Relaxed structures from a DFT study of an adlayer of atomic P on Si-terminated MnP-type RhSi(011) (axes b < a < c)

They can include metastable forms and reference structures, such as a clean host or a free molecule. Learned potentials proposed many of the starting structures, and made any amorphous part.

A slab (PRh48Si48), relaxed in rev-vdW-DF2 with the first 48 atoms held:
97
Lattice="13.2151 0 0 -5.5688 11.9845 0 0 0 22.5" pbc="T T F"
Si 12.645 1.027 6
Si 5.431 1.414 6
Si 7.949 4.023 6
Si 0.735 4.41 6
Si 3.253 7.019 6
Si 9.255 7.406 6
Si -1.443 10.016 6
Si 4.559 10.403 6
Rh 10.353 0.718 6.726
Rh 1.421 2.201 6.726
Rh 5.657 3.714 6.726
Rh 9.94 5.197 6.726
Rh 0.961 6.71 6.726
Rh 5.244 8.194 6.726
Rh -3.735 9.707 6.726
Rh 0.548 11.19 6.726
Rh 3.475 0.243 6.992
Rh 7.711 1.756 6.992
Rh -1.221 3.239 6.992
Rh 3.015 4.752 6.992
Rh 7.298 6.235 6.992
Rh -1.681 7.748 6.992
Rh 2.602 9.231 6.992
Rh 6.838 10.744 6.992
Si 3.701 2.543 7.718
Si 9.702 2.93 7.718
Si -0.995 5.539 7.718
Si 5.006 5.926 7.718
Si 7.524 8.535 7.718
Si 0.31 8.922 7.718
Si 2.828 11.531 7.718
Si -4.386 11.918 7.718
Si 0.161 2.173 8.795
Si 6.162 2.559 8.795
Si 8.68 5.169 8.795
Si 1.466 5.556 8.795
Si 3.984 8.165 8.795
Si -3.23 8.552 8.795
Si -0.712 11.161 8.795
Si 5.289 11.548 8.795
Rh 6.848 0.35 9.521
Rh 11.084 1.863 9.521
Rh 2.152 3.346 9.521
Rh 6.388 4.859 9.521
Rh -2.544 6.343 9.521
Rh 1.692 7.856 9.521
Rh 5.975 9.339 9.521
Rh -3.004 10.852 9.521
Rh 4.226 1.395 9.736
Rh 8.439 2.923 9.729
Rh -0.476 4.387 9.737
Rh 3.745 5.916 9.732
Rh 8.047 7.387 9.734
Rh -0.942 8.92 9.745
Rh 3.356 10.39 9.739
Rh 7.566 11.908 9.734
Si 9.139 0.716 10.453
Si 1.93 1.082 10.477
Si 4.426 3.705 10.475
Si 10.457 4.07 10.472
Si -0.264 6.698 10.483
Si 5.754 7.073 10.479
Si 8.248 9.698 10.483
Si 1.069 10.064 10.494
Si 7.003 3.789 11.633
Si 5.628 0.428 11.675
Si 11.668 0.785 11.666
Si 0.912 3.451 11.664
Si 9.441 6.455 11.665
Si 2.306 6.778 11.664
Si 4.733 9.441 11.663
Si -2.392 9.776 11.662
Rh 7.697 1.576 12.193
Rh 3.314 0.159 12.261
Rh -1.384 3.143 12.275
Rh 3.012 4.565 12.259
Rh 7.141 6.153 12.259
Rh -1.681 7.567 12.264
Rh 2.433 9.127 12.275
Rh 6.827 10.566 12.264
Rh 0.706 1.158 12.485
Rh 5.012 2.624 12.484
Rh 9.232 4.145 12.464
Rh 0.313 5.622 12.502
Rh 4.541 7.144 12.496
Rh 8.833 8.628 12.5
Rh -0.166 10.143 12.509
Rh 4.082 11.604 12.47
Si 2.708 2.333 13.035
Si 5.242 4.932 13.035
Si -1.994 5.328 13.043
Si 6.531 8.328 13.04
Si -4.158 10.935 13.043
Si 9.954 1.942 13.147
Si 0.548 7.917 13.066
Si 1.813 11.243 13.199
P 8.41 0.818 14.454

A slab (PRh48Si48), relaxed in rev-vdW-DF2 with the first 48 atoms held:
97
Lattice="13.2151 0 0 -5.5688 11.9845 0 0 0 22.5" pbc="T T F"
Si 12.645 1.027 6
Si 5.431 1.414 6
Si 7.949 4.023 6
Si 0.735 4.41 6
Si 3.253 7.019 6
Si 9.255 7.406 6
Si -1.443 10.016 6
Si 4.559 10.403 6
Rh 10.353 0.718 6.726
Rh 1.421 2.201 6.726
Rh 5.657 3.714 6.726
Rh 9.94 5.197 6.726
Rh 0.961 6.71 6.726
Rh 5.244 8.194 6.726
Rh -3.735 9.707 6.726
Rh 0.548 11.19 6.726
Rh 3.475 0.243 6.992
Rh 7.711 1.756 6.992
Rh -1.221 3.239 6.992
Rh 3.015 4.752 6.992
Rh 7.298 6.235 6.992
Rh -1.681 7.748 6.992
Rh 2.602 9.231 6.992
Rh 6.838 10.744 6.992
Si 3.701 2.543 7.718
Si 9.702 2.93 7.718
Si -0.995 5.539 7.718
Si 5.006 5.926 7.718
Si 7.524 8.535 7.718
Si 0.31 8.922 7.718
Si 2.828 11.531 7.718
Si -4.386 11.918 7.718
Si 0.161 2.173 8.795
Si 6.162 2.559 8.795
Si 8.68 5.169 8.795
Si 1.466 5.556 8.795
Si 3.984 8.165 8.795
Si -3.23 8.552 8.795
Si -0.712 11.161 8.795
Si 5.289 11.548 8.795
Rh 6.848 0.35 9.521
Rh 11.084 1.863 9.521
Rh 2.152 3.346 9.521
Rh 6.388 4.859 9.521
Rh -2.544 6.343 9.521
Rh 1.692 7.856 9.521
Rh 5.975 9.339 9.521
Rh -3.004 10.852 9.521
Rh 4.223 1.401 9.741
Rh 8.444 2.918 9.736
Rh 8.041 7.389 9.739
Rh -0.945 8.913 9.737
Rh 7.572 11.909 9.741
Rh -0.451 4.426 9.772
Rh 3.74 5.884 9.752
Rh 3.35 10.388 9.752
Si 9.124 0.716 10.488
Si 1.938 1.087 10.488
Si 4.425 3.691 10.507
Si 10.453 4.087 10.485
Si -0.287 6.722 10.51
Si 5.735 7.078 10.508
Si 8.258 9.695 10.487
Si 1.051 10.086 10.501
Si 2.353 6.807 11.49
Si 7.03 3.803 11.644
Si 5.632 0.486 11.667
Si 11.726 0.812 11.666
Si 0.972 3.458 11.652
Si 9.458 6.475 11.663
Si 4.758 9.463 11.664
Si -2.355 9.784 11.679
Rh 3.335 0.183 12.28
Rh 7.72 1.602 12.285
Rh -1.353 3.195 12.276
Rh 7.121 6.199 12.271
Rh -1.638 7.569 12.325
Rh 2.463 9.147 12.284
Rh 6.844 10.573 12.277
Rh 0.736 1.181 12.511
Rh 5.007 2.674 12.534
Rh 9.248 4.189 12.51
Rh 2.995 4.632 12.513
Rh 0.405 5.627 12.549
Rh 8.847 8.637 12.51
Rh -0.127 10.172 12.533
Rh 4.155 11.645 12.505
Rh 4.488 7.157 12.674
Si 9.958 1.972 13.035
Si -4.134 10.945 13.036
Si 2.721 2.333 13.13
Si 5.33 4.937 13.083
Si -1.958 5.35 13.068
Si 6.536 8.36 13.097
Si 1.859 11.351 13.062
Si 0.533 7.997 13.19
P 2.34 6.582 13.892

A slab (P4Rh48Si48), relaxed in rev-vdW-DF2 with the first 48 atoms held:
100
Lattice="13.2151 0 0 -5.5688 11.9845 0 0 0 22.5" pbc="T T F"
Si 12.645 1.027 6
Si 5.431 1.414 6
Si 7.949 4.023 6
Si 0.735 4.41 6
Si 3.253 7.019 6
Si 9.255 7.406 6
Si -1.443 10.016 6
Si 4.559 10.403 6
Rh 10.353 0.718 6.726
Rh 1.421 2.201 6.726
Rh 5.657 3.714 6.726
Rh 9.94 5.197 6.726
Rh 0.961 6.71 6.726
Rh 5.244 8.194 6.726
Rh -3.735 9.707 6.726
Rh 0.548 11.19 6.726
Rh 3.475 0.243 6.992
Rh 7.711 1.756 6.992
Rh -1.221 3.239 6.992
Rh 3.015 4.752 6.992
Rh 7.298 6.235 6.992
Rh -1.681 7.748 6.992
Rh 2.602 9.231 6.992
Rh 6.838 10.744 6.992
Si 3.701 2.543 7.718
Si 9.702 2.93 7.718
Si -0.995 5.539 7.718
Si 5.006 5.926 7.718
Si 7.524 8.535 7.718
Si 0.31 8.922 7.718
Si 2.828 11.531 7.718
Si -4.386 11.918 7.718
Si 0.161 2.173 8.795
Si 6.162 2.559 8.795
Si 8.68 5.169 8.795
Si 1.466 5.556 8.795
Si 3.984 8.165 8.795
Si -3.23 8.552 8.795
Si -0.712 11.161 8.795
Si 5.289 11.548 8.795
Rh 6.848 0.35 9.521
Rh 11.084 1.863 9.521
Rh 2.152 3.346 9.521
Rh 6.388 4.859 9.521
Rh -2.544 6.343 9.521
Rh 1.692 7.856 9.521
Rh 5.975 9.339 9.521
Rh -3.004 10.852 9.521
Rh 4.232 1.401 9.747
Rh 8.443 2.931 9.748
Rh -0.469 4.389 9.748
Rh 3.742 5.918 9.748
Rh 8.056 7.394 9.748
Rh -0.949 8.923 9.747
Rh 3.354 10.381 9.748
Rh 7.565 11.91 9.748
Si 9.133 0.712 10.446
Si 1.929 1.093 10.447
Si -0.258 6.704 10.447
Si 5.752 7.085 10.447
Si 4.396 3.713 10.482
Si 10.47 4.053 10.482
Si 8.219 9.705 10.482
Si 1.078 10.045 10.482
Si 5.624 0.4 11.644
Si 6.948 3.771 11.644
Si 9.447 6.392 11.644
Si -2.444 9.763 11.644
Si 11.645 0.735 11.665
Si 0.892 3.38 11.665
Si 2.252 6.728 11.666
Si 4.715 9.372 11.665
Rh 3.312 0.128 12.189
Rh 7.676 1.559 12.189
Rh 7.135 6.12 12.189
Rh -1.716 7.551 12.189
Rh -1.406 3.079 12.289
Rh 2.949 4.517 12.289
Rh 2.417 9.072 12.289
Rh 6.772 10.509 12.289
Rh 0.692 1.048 12.449
Rh 0.222 5.563 12.449
Rh 4.515 7.04 12.449
Rh 4.045 11.555 12.449
Rh 4.98 2.59 12.463
Rh 9.205 4.109 12.463
Rh 8.803 8.582 12.463
Rh -0.187 10.101 12.463
Si 9.932 1.884 13.143
Si 2.655 2.311 13.143
Si 0.541 7.877 13.144
Si 6.479 8.304 13.143
Si 5.149 4.839 13.189
Si -2.042 5.211 13.188
Si -4.243 10.831 13.189
Si 1.782 11.203 13.189
P 2.297 0.439 14.45
P 6.121 6.432 14.45
P -1.006 6.764 14.45
P 8.386 0.769 14.45

A slab (P4Rh48Si48), relaxed in rev-vdW-DF2 with the first 48 atoms held:
100
Lattice="13.2151 0 0 -5.5688 11.9845 0 0 0 22.5" pbc="T T F"
Si 12.645 1.027 6
Si 5.431 1.414 6
Si 7.949 4.023 6
Si 0.735 4.41 6
Si 3.253 7.019 6
Si 9.255 7.406 6
Si -1.443 10.016 6
Si 4.559 10.403 6
Rh 10.353 0.718 6.726
Rh 1.421 2.201 6.726
Rh 5.657 3.714 6.726
Rh 9.94 5.197 6.726
Rh 0.961 6.71 6.726
Rh 5.244 8.194 6.726
Rh -3.735 9.707 6.726
Rh 0.548 11.19 6.726
Rh 3.475 0.243 6.992
Rh 7.711 1.756 6.992
Rh -1.221 3.239 6.992
Rh 3.015 4.752 6.992
Rh 7.298 6.235 6.992
Rh -1.681 7.748 6.992
Rh 2.602 9.231 6.992
Rh 6.838 10.744 6.992
Si 3.701 2.543 7.718
Si 9.702 2.93 7.718
Si -0.995 5.539 7.718
Si 5.006 5.926 7.718
Si 7.524 8.535 7.718
Si 0.31 8.922 7.718
Si 2.828 11.531 7.718
Si -4.386 11.918 7.718
Si 0.161 2.173 8.795
Si 6.162 2.559 8.795
Si 8.68 5.169 8.795
Si 1.466 5.556 8.795
Si 3.984 8.165 8.795
Si -3.23 8.552 8.795
Si -0.712 11.161 8.795
Si 5.289 11.548 8.795
Rh 6.848 0.35 9.521
Rh 11.084 1.863 9.521
Rh 2.152 3.346 9.521
Rh 6.388 4.859 9.521
Rh -2.544 6.343 9.521
Rh 1.692 7.856 9.521
Rh 5.975 9.339 9.521
Rh -3.004 10.852 9.521
Rh 8.443 2.929 9.745
Rh 3.748 5.925 9.745
Rh -0.948 8.921 9.745
Rh 7.571 11.918 9.745
Rh 4.226 1.391 9.751
Rh -0.47 4.388 9.751
Rh 8.049 7.384 9.751
Rh 3.353 10.38 9.751
Si 9.131 0.712 10.446
Si 4.435 3.708 10.446
Si -0.261 6.704 10.446
Si 8.258 9.7 10.446
Si 1.947 1.061 10.483
Si 10.466 4.057 10.483
Si 5.77 7.053 10.483
Si 1.074 10.049 10.483
Si 11.638 0.758 11.634
Si 6.942 3.754 11.634
Si 2.246 6.75 11.634
Si -2.45 9.747 11.634
Si 5.602 0.399 11.671
Si 0.906 3.395 11.672
Si 9.425 6.391 11.672
Si 4.729 9.387 11.672
Rh 7.672 1.551 12.19
Rh 2.975 4.548 12.189
Rh -1.721 7.544 12.189
Rh 6.799 10.539 12.19
Rh 3.297 0.091 12.29
Rh -1.399 3.087 12.29
Rh 7.12 6.083 12.29
Rh 2.424 9.079 12.29
Rh 0.686 1.108 12.466
Rh 4.922 2.574 12.452
Rh 9.206 4.104 12.466
Rh 0.226 5.57 12.452
Rh 4.51 7.1 12.466
Rh 8.745 8.566 12.452
Rh -0.186 10.096 12.466
Rh 4.049 11.562 12.451
Si 5.243 4.883 13.15
Si 0.547 7.879 13.15
Si 9.938 1.888 13.15
Si 2.653 2.215 13.192
Si -2.043 5.211 13.192
Si 6.476 8.207 13.191
Si -4.149 10.876 13.15
Si 1.78 11.204 13.19
P 8.386 0.776 14.448
P 3.687 3.775 14.448
P -1.011 6.771 14.448
P 7.512 9.765 14.448

A slab (P4Rh48Si48), relaxed in rev-vdW-DF2 with the first 48 atoms held:
100
Lattice="13.2151 0 0 -5.5688 11.9845 0 0 0 22.5" pbc="T T F"
Si 12.645 1.027 6
Si 5.431 1.414 6
Si 7.949 4.023 6
Si 0.735 4.41 6
Si 3.253 7.019 6
Si 9.255 7.406 6
Si -1.443 10.016 6
Si 4.559 10.403 6
Rh 10.353 0.718 6.726
Rh 1.421 2.201 6.726
Rh 5.657 3.714 6.726
Rh 9.94 5.197 6.726
Rh 0.961 6.71 6.726
Rh 5.244 8.194 6.726
Rh -3.735 9.707 6.726
Rh 0.548 11.19 6.726
Rh 3.475 0.243 6.992
Rh 7.711 1.756 6.992
Rh -1.221 3.239 6.992
Rh 3.015 4.752 6.992
Rh 7.298 6.235 6.992
Rh -1.681 7.748 6.992
Rh 2.602 9.231 6.992
Rh 6.838 10.744 6.992
Si 3.701 2.543 7.718
Si 9.702 2.93 7.718
Si -0.995 5.539 7.718
Si 5.006 5.926 7.718
Si 7.524 8.535 7.718
Si 0.31 8.922 7.718
Si 2.828 11.531 7.718
Si -4.386 11.918 7.718
Si 0.161 2.173 8.795
Si 6.162 2.559 8.795
Si 8.68 5.169 8.795
Si 1.466 5.556 8.795
Si 3.984 8.165 8.795
Si -3.23 8.552 8.795
Si -0.712 11.161 8.795
Si 5.289 11.548 8.795
Rh 6.848 0.35 9.521
Rh 11.084 1.863 9.521
Rh 2.152 3.346 9.521
Rh 6.388 4.859 9.521
Rh -2.544 6.343 9.521
Rh 1.692 7.856 9.521
Rh 5.975 9.339 9.521
Rh -3.004 10.852 9.521
Rh 4.225 1.396 9.748
Rh 8.443 2.93 9.745
Rh -0.949 8.921 9.745
Rh 7.558 11.911 9.735
Rh -0.471 4.391 9.752
Rh 3.752 5.928 9.752
Rh 8.059 7.395 9.763
Rh 3.353 10.379 9.75
Si 9.132 0.713 10.446
Si 8.249 9.717 10.441
Si 1.936 1.069 10.461
Si 4.413 3.708 10.476
Si 10.465 4.055 10.482
Si -0.26 6.707 10.451
Si 5.759 7.071 10.47
Si 1.076 10.045 10.486
Si 11.631 0.753 11.636
Si 6.931 3.762 11.644
Si -2.441 9.754 11.633
Si 5.615 0.388 11.663
Si 0.876 3.415 11.661
Si 9.436 6.395 11.653
Si 2.264 6.741 11.667
Si 4.724 9.372 11.667
Rh 7.668 1.553 12.189
Rh 2.961 4.521 12.245
Rh 7.128 6.084 12.223
Rh -1.718 7.552 12.196
Rh 6.792 10.535 12.213
Rh 3.302 0.12 12.256
Rh -1.413 3.088 12.292
Rh 2.428 9.074 12.294
Rh 0.675 1.105 12.435
Rh 8.754 8.579 12.423
Rh 4.042 11.556 12.449
Rh 4.966 2.567 12.472
Rh 9.202 4.107 12.464
Rh 0.223 5.578 12.456
Rh 4.537 7.062 12.5
Rh -0.187 10.099 12.47
Si 9.929 1.884 13.144
Si 2.653 2.29 13.056
Si -4.137 10.912 13.134
Si 5.115 4.795 13.216
Si -2.045 5.216 13.19
Si 0.548 7.882 13.157
Si 6.495 8.243 13.199
Si 1.781 11.198 13.201
P 8.372 0.786 14.449
P 6.162 6.254 14.483
P -0.999 6.765 14.453
P 7.641 9.766 14.464

A slab (P8Rh48Si48), relaxed in rev-vdW-DF2 with the first 48 atoms held:
104
Lattice="13.2151 0 0 -5.5688 11.9845 0 0 0 22.5" pbc="T T F"
Si 12.645 1.027 6
Si 5.431 1.414 6
Si 7.949 4.023 6
Si 0.735 4.41 6
Si 3.253 7.019 6
Si 9.255 7.406 6
Si -1.443 10.016 6
Si 4.559 10.403 6
Rh 10.353 0.718 6.726
Rh 1.421 2.201 6.726
Rh 5.657 3.714 6.726
Rh 9.94 5.197 6.726
Rh 0.961 6.71 6.726
Rh 5.244 8.194 6.726
Rh -3.735 9.707 6.726
Rh 0.548 11.19 6.726
Rh 3.475 0.243 6.992
Rh 7.711 1.756 6.992
Rh -1.221 3.239 6.992
Rh 3.015 4.752 6.992
Rh 7.298 6.235 6.992
Rh -1.681 7.748 6.992
Rh 2.602 9.231 6.992
Rh 6.838 10.744 6.992
Si 3.701 2.543 7.718
Si 9.702 2.93 7.718
Si -0.995 5.539 7.718
Si 5.006 5.926 7.718
Si 7.524 8.535 7.718
Si 0.31 8.922 7.718
Si 2.828 11.531 7.718
Si -4.386 11.918 7.718
Si 0.161 2.173 8.795
Si 6.162 2.559 8.795
Si 8.68 5.169 8.795
Si 1.466 5.556 8.795
Si 3.984 8.165 8.795
Si -3.23 8.552 8.795
Si -0.712 11.161 8.795
Si 5.289 11.548 8.795
Rh 6.848 0.35 9.521
Rh 11.084 1.863 9.521
Rh 2.152 3.346 9.521
Rh 6.388 4.859 9.521
Rh -2.544 6.343 9.521
Rh 1.692 7.856 9.521
Rh 5.975 9.339 9.521
Rh -3.004 10.852 9.521
Rh 3.349 10.374 9.738
Rh 4.244 1.412 9.787
Rh 8.452 2.925 9.78
Rh -0.475 4.393 9.754
Rh 3.752 5.919 9.763
Rh 8.053 7.396 9.786
Rh -0.952 8.911 9.767
Rh 7.571 11.924 9.778
Si 9.135 0.703 10.429
Si 1.959 1.08 10.451
Si 4.411 3.723 10.471
Si 10.461 4.069 10.491
Si -0.289 6.702 10.483
Si 5.756 7.069 10.506
Si 8.24 9.71 10.477
Si 1.063 10.051 10.486
Si 6.926 3.778 11.536
Si 2.196 6.711 11.548
Si 11.651 0.74 11.645
Si 0.865 3.379 11.636
Si 4.789 9.352 11.637
Si -2.41 9.736 11.648
Si 5.618 0.34 11.66
Si 9.474 6.415 11.668
Rh 2.52 9.035 12.221
Rh 3.317 0.103 12.258
Rh 7.628 1.586 12.289
Rh 11.77 3.093 12.268
Rh 2.897 4.515 12.29
Rh 7.165 6.045 12.289
Rh -1.706 7.533 12.272
Rh 6.777 10.514 12.276
Rh 0.691 1.061 12.419
Rh 4.05 11.551 12.397
Rh 4.987 2.594 12.515
Rh 0.227 5.569 12.493
Rh 8.77 8.588 12.485
Rh -0.131 10.013 12.509
Rh 9.141 4.09 12.587
Rh 4.495 7.03 12.572
Si 2.681 2.302 13.142
Si 9.941 1.852 13.159
Si -2.064 5.187 13.235
Si 6.479 8.154 13.225
Si -4.195 10.86 13.203
Si 1.817 11.143 13.219
Si 5.314 4.874 13.426
Si 0.705 7.8 13.37
P 6.583 2.558 14.292
P 7.484 4.669 14.419
P 3.313 5.594 14.387
P 2.843 7.845 14.416
P 2.151 0.6 14.515
P 8.305 0.805 14.54
P -1.046 6.724 14.489
P 7.429 9.67 14.52

A slab (P8Rh48Si48), relaxed in rev-vdW-DF2 with the first 48 atoms held:
104
Lattice="13.2151 0 0 -5.5688 11.9845 0 0 0 22.5" pbc="T T F"
Si 12.645 1.027 6
Si 5.431 1.414 6
Si 7.949 4.023 6
Si 0.735 4.41 6
Si 3.253 7.019 6
Si 9.255 7.406 6
Si -1.443 10.016 6
Si 4.559 10.403 6
Rh 10.353 0.718 6.726
Rh 1.421 2.201 6.726
Rh 5.657 3.714 6.726
Rh 9.94 5.197 6.726
Rh 0.961 6.71 6.726
Rh 5.244 8.194 6.726
Rh -3.735 9.707 6.726
Rh 0.548 11.19 6.726
Rh 3.475 0.243 6.992
Rh 7.711 1.756 6.992
Rh -1.221 3.239 6.992
Rh 3.015 4.752 6.992
Rh 7.298 6.235 6.992
Rh -1.681 7.748 6.992
Rh 2.602 9.231 6.992
Rh 6.838 10.744 6.992
Si 3.701 2.543 7.718
Si 9.702 2.93 7.718
Si -0.995 5.539 7.718
Si 5.006 5.926 7.718
Si 7.524 8.535 7.718
Si 0.31 8.922 7.718
Si 2.828 11.531 7.718
Si -4.386 11.918 7.718
Si 0.161 2.173 8.795
Si 6.162 2.559 8.795
Si 8.68 5.169 8.795
Si 1.466 5.556 8.795
Si 3.984 8.165 8.795
Si -3.23 8.552 8.795
Si -0.712 11.161 8.795
Si 5.289 11.548 8.795
Rh 6.848 0.35 9.521
Rh 11.084 1.863 9.521
Rh 2.152 3.346 9.521
Rh 6.388 4.859 9.521
Rh -2.544 6.343 9.521
Rh 1.692 7.856 9.521
Rh 5.975 9.339 9.521
Rh -3.004 10.852 9.521
Rh 4.238 1.411 9.787
Rh 8.453 2.926 9.782
Rh -0.469 4.408 9.782
Rh 3.754 5.913 9.8
Rh 8.058 7.405 9.777
Rh -0.945 8.914 9.771
Rh 3.344 10.372 9.764
Rh 7.572 11.928 9.777
Si 9.143 0.708 10.433
Si 1.956 1.087 10.46
Si 4.403 3.715 10.463
Si 10.464 4.063 10.511
Si -0.268 6.703 10.489
Si 5.764 7.078 10.486
Si 8.243 9.716 10.48
Si 1.063 10.056 10.479
Si 6.933 3.79 11.534
Si 5.618 0.376 11.637
Si 0.92 3.392 11.644
Si 2.239 6.747 11.552
Si -2.419 9.75 11.648
Si 11.655 0.759 11.652
Si 9.479 6.424 11.66
Si 4.791 9.389 11.653
Rh 7.151 6.073 12.248
Rh 3.314 0.111 12.27
Rh 7.643 1.62 12.288
Rh -1.416 3.124 12.302
Rh -1.668 7.547 12.266
Rh 2.502 9.044 12.319
Rh 6.791 10.532 12.283
Rh 0.695 1.074 12.43
Rh 4.048 11.563 12.407
Rh 4.973 2.576 12.48
Rh 2.935 4.593 12.52
Rh 8.78 8.587 12.481
Rh -0.133 10.084 12.499
Rh 9.154 4.128 12.58
Rh 0.319 5.581 12.642
Rh 4.471 7.054 12.6
Si 9.943 1.879 13.157
Si 2.686 2.307 13.182
Si -2.058 5.22 13.235
Si 6.478 8.175 13.23
Si -4.192 10.865 13.206
Si 1.817 11.222 13.221
Si 5.284 4.892 13.281
Si 0.586 7.918 13.279
P 6.562 2.56 14.284
P 7.288 4.725 14.45
P 1.987 5.694 14.361
P 2.917 7.763 14.373
P 2.145 0.594 14.529
P -1.042 6.733 14.539
P 7.447 9.667 14.529
P 8.27 0.892 14.575

A slab (P8Rh48Si48), relaxed in rev-vdW-DF2 with the first 48 atoms held:
104
Lattice="13.2151 0 0 -5.5688 11.9845 0 0 0 22.5" pbc="T T F"
Si 12.645 1.027 6
Si 5.431 1.414 6
Si 7.949 4.023 6
Si 0.735 4.41 6
Si 3.253 7.019 6
Si 9.255 7.406 6
Si -1.443 10.016 6
Si 4.559 10.403 6
Rh 10.353 0.718 6.726
Rh 1.421 2.201 6.726
Rh 5.657 3.714 6.726
Rh 9.94 5.197 6.726
Rh 0.961 6.71 6.726
Rh 5.244 8.194 6.726
Rh -3.735 9.707 6.726
Rh 0.548 11.19 6.726
Rh 3.475 0.243 6.992
Rh 7.711 1.756 6.992
Rh -1.221 3.239 6.992
Rh 3.015 4.752 6.992
Rh 7.298 6.235 6.992
Rh -1.681 7.748 6.992
Rh 2.602 9.231 6.992
Rh 6.838 10.744 6.992
Si 3.701 2.543 7.718
Si 9.702 2.93 7.718
Si -0.995 5.539 7.718
Si 5.006 5.926 7.718
Si 7.524 8.535 7.718
Si 0.31 8.922 7.718
Si 2.828 11.531 7.718
Si -4.386 11.918 7.718
Si 0.161 2.173 8.795
Si 6.162 2.559 8.795
Si 8.68 5.169 8.795
Si 1.466 5.556 8.795
Si 3.984 8.165 8.795
Si -3.23 8.552 8.795
Si -0.712 11.161 8.795
Si 5.289 11.548 8.795
Rh 6.848 0.35 9.521
Rh 11.084 1.863 9.521
Rh 2.152 3.346 9.521
Rh 6.388 4.859 9.521
Rh -2.544 6.343 9.521
Rh 1.692 7.856 9.521
Rh 5.975 9.339 9.521
Rh -3.004 10.852 9.521
Rh -0.473 4.404 9.746
Rh 3.348 10.377 9.735
Rh 4.226 1.403 9.776
Rh 8.451 2.918 9.78
Rh 3.76 5.921 9.765
Rh 8.051 7.387 9.786
Rh -0.952 8.918 9.763
Rh 7.574 11.918 9.773
Si 9.124 0.705 10.452
Si 1.932 1.065 10.493
Si 4.435 3.709 10.486
Si 10.439 4.085 10.487
Si -0.289 6.715 10.476
Si 5.763 7.065 10.517
Si 8.249 9.709 10.472
Si 1.061 10.058 10.489
Si 2.228 6.74 11.546
Si 11.622 0.737 11.595
Si 0.916 3.433 11.594
Si 6.944 3.771 11.552
Si 4.797 9.376 11.643
Si -2.423 9.741 11.646
Si 5.606 0.364 11.677
Si 9.483 6.39 11.683
Rh -1.334 3.126 12.19
Rh 2.527 9.062 12.229
Rh 3.277 0.119 12.292
Rh 7.619 1.564 12.307
Rh 2.92 4.531 12.281
Rh 7.19 6.022 12.332
Rh -1.701 7.536 12.265
Rh 6.801 10.533 12.272
Rh 4.06 11.577 12.414
Rh 0.262 5.606 12.476
Rh 8.765 8.566 12.451
Rh -0.15 10.03 12.506
Rh 0.622 1.126 12.634
Rh 4.976 2.611 12.563
Rh 9.19 4.015 12.637
Rh 4.521 7.057 12.589
Si 2.675 2.282 13.089
Si -2.038 5.173 13.223
Si 6.519 8.182 13.219
Si -4.152 10.883 13.189
Si 1.794 11.162 13.228
Si 10.033 1.787 13.369
Si 5.332 4.882 13.436
Si 0.722 7.824 13.365
P 12.177 1.875 14.213
P 6.55 2.524 14.332
P 7.565 4.593 14.429
P 3.338 5.606 14.383
P 2.859 7.869 14.424
P -1.033 6.718 14.467
P 7.565 9.711 14.504
P 8.162 0.819 14.598

A slab (P8Rh48Si48), relaxed in rev-vdW-DF2 with the first 48 atoms held:
104
Lattice="13.2151 0 0 -5.5688 11.9845 0 0 0 22.5" pbc="T T F"
Si 12.645 1.027 6
Si 5.431 1.414 6
Si 7.949 4.023 6
Si 0.735 4.41 6
Si 3.253 7.019 6
Si 9.255 7.406 6
Si -1.443 10.016 6
Si 4.559 10.403 6
Rh 10.353 0.718 6.726
Rh 1.421 2.201 6.726
Rh 5.657 3.714 6.726
Rh 9.94 5.197 6.726
Rh 0.961 6.71 6.726
Rh 5.244 8.194 6.726
Rh -3.735 9.707 6.726
Rh 0.548 11.19 6.726
Rh 3.475 0.243 6.992
Rh 7.711 1.756 6.992
Rh -1.221 3.239 6.992
Rh 3.015 4.752 6.992
Rh 7.298 6.235 6.992
Rh -1.681 7.748 6.992
Rh 2.602 9.231 6.992
Rh 6.838 10.744 6.992
Si 3.701 2.543 7.718
Si 9.702 2.93 7.718
Si -0.995 5.539 7.718
Si 5.006 5.926 7.718
Si 7.524 8.535 7.718
Si 0.31 8.922 7.718
Si 2.828 11.531 7.718
Si -4.386 11.918 7.718
Si 0.161 2.173 8.795
Si 6.162 2.559 8.795
Si 8.68 5.169 8.795
Si 1.466 5.556 8.795
Si 3.984 8.165 8.795
Si -3.23 8.552 8.795
Si -0.712 11.161 8.795
Si 5.289 11.548 8.795
Rh 6.848 0.35 9.521
Rh 11.084 1.863 9.521
Rh 2.152 3.346 9.521
Rh 6.388 4.859 9.521
Rh -2.544 6.343 9.521
Rh 1.692 7.856 9.521
Rh 5.975 9.339 9.521
Rh -3.004 10.852 9.521
Rh 4.232 1.42 9.809
Rh 8.456 2.92 9.809
Rh -0.467 4.409 9.781
Rh 3.756 5.921 9.76
Rh 8.049 7.392 9.811
Rh -0.955 8.896 9.788
Rh 3.354 10.411 9.787
Rh 7.581 11.89 9.791
Si 9.107 0.723 10.487
Si 1.937 1.067 10.528
Si 4.437 3.73 10.496
Si 10.454 4.092 10.495
Si -0.297 6.723 10.506
Si 5.755 7.067 10.522
Si 8.241 9.694 10.485
Si 1.051 10.062 10.528
Si 11.668 0.766 11.539
Si -2.396 9.765 11.514
Si 0.913 3.421 11.636
Si 6.951 3.775 11.557
Si 2.224 6.755 11.552
Si 4.789 9.377 11.611
Si 5.648 0.408 11.662
Si 9.516 6.423 11.673
Rh 3.331 0.114 12.345
Rh -1.367 3.075 12.268
Rh 2.925 4.535 12.284
Rh 2.52 9.099 12.262
Rh 7.202 6.059 12.375
Rh 7.639 1.595 12.543
Rh 0.224 5.603 12.473
Rh -1.73 7.618 12.507
Rh 8.801 8.602 12.503
Rh 6.75 10.595 12.522
Rh 4.127 11.57 12.533
Rh 5.017 2.619 12.583
Rh 9.18 4.069 12.631
Rh 4.526 7.079 12.605
Rh 0.663 1.127 12.662
Rh -0.158 10.045 12.683
Si 2.709 2.287 13.138
Si -4.113 10.879 13.146
Si 10.003 1.872 13.24
Si 6.542 8.252 13.15
Si 1.825 11.243 13.158
Si -2.041 5.191 13.277
Si 5.34 4.884 13.413
Si 0.766 7.802 13.411
P -2.178 9.613 13.968
P 5.704 11.708 14.323
P 12.119 1.802 14.413
P 6.59 2.716 14.378
P 7.622 4.722 14.419
P 3.377 5.606 14.393
P 2.893 7.86 14.455
P -0.887 6.519 14.604
